Relaxed structures: In0.5Ga0.5As/In0.4375Al0.3125Ga0.25As on InP(001)

Each layer is strained to the substrate's lattice, and an alloy is one quasirandom cell.

A superlattice of the two layers (Al9As48Ga17In22), relaxed in r2SCAN:
96
Lattice="8.3226 0 0 0 8.3226 0 0 0 34.9408" pbc="T T T"
Ga 8.295 4.223 0.631
Ga 4.181 4.211 0.664
Ga 4.186 8.263 0.661
In 8.295 8.265 0.683
As 2.071 4.197 1.964
As 6.242 4.265 2.053
As 2.194 8.303 2.08
As 6.125 8.215 2.17
In 2.122 2.128 3.572
In 6.206 2.117 3.586
In 2.113 6.209 3.623
Ga 6.198 6.2 3.58
As 8.201 6.242 4.997
As 0.006 2.076 5.098
As 4.275 6.137 5.119
As 4.161 2.194 5.219
Ga 4.204 4.2 6.631
In 8.286 4.194 6.619
In 4.198 8.295 6.629
In 8.276 8.285 6.625
As 2.186 4.269 8.036
As 2.075 8.216 8.149
As 6.14 4.164 8.152
As 6.239 0.009 8.266
Ga 2.118 6.206 9.544
In 2.113 2.115 9.551
Ga 6.202 2.12 9.573
Ga 6.21 6.214 9.558
As 0.003 6.135 10.865
As 8.216 2.194 10.964
As 4.164 6.244 10.973
As 4.263 2.074 11.074
Ga 4.191 4.189 12.372
Ga 8.283 4.197 12.378
Ga 4.203 8.289 12.407
In 8.29 8.295 12.366
As 2.088 4.152 13.673
As 2.174 0.018 13.779
As 6.223 4.261 13.795
As 6.158 8.222 13.901
In 2.122 2.12 15.331
In 6.207 2.112 15.329
In 2.114 6.212 15.277
Ga 6.203 6.207 15.309
As 8.231 6.149 16.703
As 4.248 6.224 16.817
As -0.001 2.171 16.865
As 4.169 2.085 16.98
Al 4.18 4.207 18.245
Al 8.302 4.215 18.214
Al 4.182 8.265 18.237
In 8.305 8.266 18.258
As 2.074 4.28 19.555
As 6.246 4.257 19.609
As 2.199 8.214 19.678
As 6.126 8.225 19.729
In 2.118 2.123 21.084
In 6.207 2.117 21.138
Al 2.106 6.206 21.085
Ga 6.205 6.201 21.129
As 0.018 6.235 22.417
As 4.131 6.131 22.531
As 0.016 2.074 22.618
As 4.147 2.187 22.732
In 0.031 4.216 24.094
Ga 4.141 4.217 24.098
In 0.031 8.255 24.094
In 4.135 8.265 24.094
As 6.142 4.268 25.518
As 2.191 4.172 25.614
As 6.244 8.215 25.627
As 2.084 8.318 25.725
Al 2.12 2.112 27.039
In 6.208 2.113 27.025
Ga 2.116 6.213 27.019
Ga 6.205 6.208 27.015
As 0.001 6.125 28.319
As 0.1 2.195 28.446
As 4.158 6.243 28.437
As 4.065 2.073 28.563
Al 0.023 4.207 29.849
Al 4.141 4.202 29.839
In 0.023 8.274 29.828
Al 4.14 8.275 29.871
As 2.095 4.273 31.225
As 6.23 4.255 31.166
As 2.173 8.222 31.338
As 6.154 8.229 31.279
In 6.21 2.116 32.698
Al 2.105 6.211 32.735
Ga 6.207 6.205 32.69
In 2.115 2.119 32.753
As 8.307 6.159 34.038
As 4.169 6.222 34.14
As 8.298 2.17 34.244
As 4.19 2.086 34.343
